Relaxed structures: I4/mmm ZrH2(101) on I4/mmm SnF4(001)

5 cells of ZrH2(101) on 3 of SnF4(001), with [10-1] along [110]; the film is strained by +1.5% and −1.7% in the plane and +0.3% along its normal. The learned potential PET-MAD placed the film on the substrate, for up to three pairs of terminations. DFT then relaxed up to 6 Å on each side of the interface, with the rest of the substrate held and the rest of the film rigid, and the same atoms of each slab alone.

The interface (60 F, 40 H, 15 Sn and 20 Zr atoms), relaxed in r2SCAN+rVV10:
135
Lattice="4.0647 4.0647 0 -8.1294 4.0647 0 0 0 44.8" pbc="T T F"
F -4.076 4.065 7.133
F -0.011 4.065 7.133
F 4.053 4.065 7.133
F -0.002 2.03 8.995
F -6.101 4.061 8.995
Sn -4.068 4.061 9.01
F -2.037 4.061 8.995
Sn -0.004 4.061 9.01
F 2.028 4.061 8.995
Sn 4.061 4.061 9.01
F -4.066 6.095 8.995
F -0.002 6.095 8.995
F -0.004 0.003 10.9
F -4.069 4.067 10.9
F -0.004 4.067 10.9
F -2.034 2.034 11.033
F 2.03 2.034 11.033
F -2.034 6.099 11.033
F -4.065 2.032 12.925
Sn -2.032 2.032 12.925
F 0 2.032 12.925
Sn 2.032 2.032 12.925
F -6.097 4.065 12.925
F -2.032 4.065 12.925
F 2.032 4.065 12.925
F -4.065 6.097 12.925
Sn -2.032 6.097 12.925
F 0 0 14.828
F -2.032 2.032 14.825
F 2.032 2.032 14.825
F -4.065 4.065 14.828
F 0 4.065 14.828
F -2.032 6.097 14.825
Sn 0 0 16.728
F -4.065 2.032 16.728
F 0 2.032 16.728
F -6.097 4.065 16.728
Sn -4.065 4.065 16.728
F -2.032 4.065 16.728
Sn 0 4.065 16.728
F 2.032 4.065 16.728
F -4.065 6.097 16.728
F 0 0 18.628
F -2.032 2.032 18.631
F 2.032 2.032 18.631
F -4.065 4.065 18.628
F 0 4.065 18.628
F -2.032 6.097 18.631
F -4.065 2.032 20.531
Sn -2.032 2.032 20.531
F 0 2.032 20.531
Sn 2.032 2.032 20.531
F -6.097 4.065 20.531
F -2.032 4.065 20.531
F 2.032 4.065 20.531
F -4.065 6.097 20.531
Sn -2.032 6.097 20.531
F -2.405 5.728 22.399
F -1.876 2.137 22.561
F 2.136 2.186 22.56
F -4.668 3.458 22.661
F -0.797 4.211 23.704
F -3.923 7.336 23.704
Sn -1.481 6.647 24.22
F 0.512 1.985 24.383
F 1.98 4.576 24.383
Sn -1.38 2.588 24.644
Sn 2.586 2.685 24.645
F -3.243 2.971 25.064
F -5.16 4.886 25.06
F -0.973 4.113 26.216
F -4.009 7.153 26.217
F -1.295 1.568 26.439
F 1.573 2.77 26.442
F -1.48 6.642 27.103
H -3.068 5.057 27.608
H -3.497 2.011 27.843
H -6.109 4.634 27.837
H -0.334 2.881 28.129
H 2.889 3.726 28.129
Zr -1.031 4.734 28.22
Zr -3.386 7.104 28.217
Zr -4.3 3.826 28.503
Zr -1.709 1.536 28.562
Zr 1.544 2.353 28.572
H 0.186 0.864 29.129
H -2.373 3.403 29.139
H 0.866 4.245 29.128
H -4.717 5.752 29.138
H -1.626 6.498 29.262
H -4.315 3.809 30.524
H -1.064 4.633 30.466
H -3.496 7.059 30.469
H -1.884 1.381 30.607
H 1.381 2.179 30.612
Zr -0.002 0.774 31.244
Zr -2.433 3.265 31.248
Zr 0.781 4.063 31.246
Zr -4.866 5.688 31.249
Zr -1.646 6.48 31.232
H -0.59 2.643 31.944
H 2.647 3.468 31.945
H -6.269 4.271 31.935
H -3.024 5.101 31.934
H 0.213 5.924 31.935
H -0.185 0.613 33.314
H -2.624 3.052 33.314
H 0.628 3.865 33.314
H -5.063 5.491 33.314
H -1.811 6.303 33.314
Zr -0.763 2.475 33.999
Zr 2.489 3.287 33.999
Zr -6.454 4.1 33.999
Zr -3.202 4.913 33.999
Zr 0.05 5.726 33.999
H 1.092 1.889 34.76
H -4.598 3.515 34.76
H -1.346 4.328 34.76
H 1.905 5.141 34.76
H -3.785 6.766 34.76
H -0.934 2.296 36.126
H 2.318 3.109 36.126
H -6.624 3.922 36.126
H -3.373 4.735 36.126
H -0.121 5.548 36.126
Zr 0.923 1.713 36.794
Zr -4.768 3.338 36.794
Zr -1.516 4.151 36.794
Zr 1.736 4.964 36.794
Zr -3.955 6.59 36.794
H -0.447 0.346 37.647
H -2.886 2.785 37.647
H 0.366 3.598 37.647
H -5.325 5.223 37.647
H -2.073 6.036 37.647

The strained slab of I4/mmm ZrH2(101) alone (40 H and 20 Zr atoms), relaxed in r2SCAN+rVV10:
60
Lattice="4.0647 4.0647 0 -8.1294 4.0647 0 0 0 24" pbc="T T F"
H -3.452 2.275 7.003
H -0.2 3.088 7.003
H 3.052 3.9 7.003
H -5.891 4.713 7.003
H -2.639 5.526 7.003
Zr -1.564 1.725 7.857
Zr 1.688 2.538 7.857
Zr -4.002 4.164 7.857
Zr -0.751 4.977 7.857
Zr -3.19 7.416 7.857
H 0.288 1.137 8.498
H -5.402 2.763 8.498
H -2.15 3.576 8.498
H 1.102 4.389 8.498
H -4.589 6.015 8.498
H -1.737 1.532 9.872
H 1.515 2.345 9.872
H -4.176 3.971 9.872
H -0.924 4.784 9.872
H -3.363 7.223 9.872
Zr 0.111 0.938 10.619
Zr -2.328 3.376 10.619
Zr 0.924 4.189 10.619
Zr -4.767 5.815 10.619
Zr -1.515 6.628 10.619
H -3.728 1.976 11.31
H -0.476 2.789 11.31
H 2.776 3.602 11.31
H -6.167 4.415 11.31
H -2.915 5.228 11.31
H -0.085 0.724 12.687
H -2.523 3.162 12.687
H 0.728 3.975 12.687
H -4.962 5.601 12.687
H -1.71 6.414 12.687
Zr -0.663 2.585 13.373
Zr 2.589 3.398 13.373
Zr -6.353 4.211 13.373
Zr -3.101 5.024 13.373
Zr 0.15 5.837 13.373
H -2.059 1.186 14.133
H 1.193 1.999 14.133
H -4.498 3.625 14.133
H -1.246 4.438 14.133
H -3.685 6.877 14.133
H -0.834 2.407 15.499
H 2.418 3.22 15.499
H -6.524 4.033 15.499
H -3.272 4.846 15.499
H -0.021 5.659 15.499
Zr 1.023 1.823 16.167
Zr -4.667 3.449 16.167
Zr -1.416 4.262 16.167
Zr 1.836 5.075 16.167
Zr -3.854 6.701 16.167
H -0.347 0.456 17.02
H -2.786 2.895 17.02
H 0.466 3.708 17.02
H -5.224 5.334 17.02
H -1.973 6.147 17.02
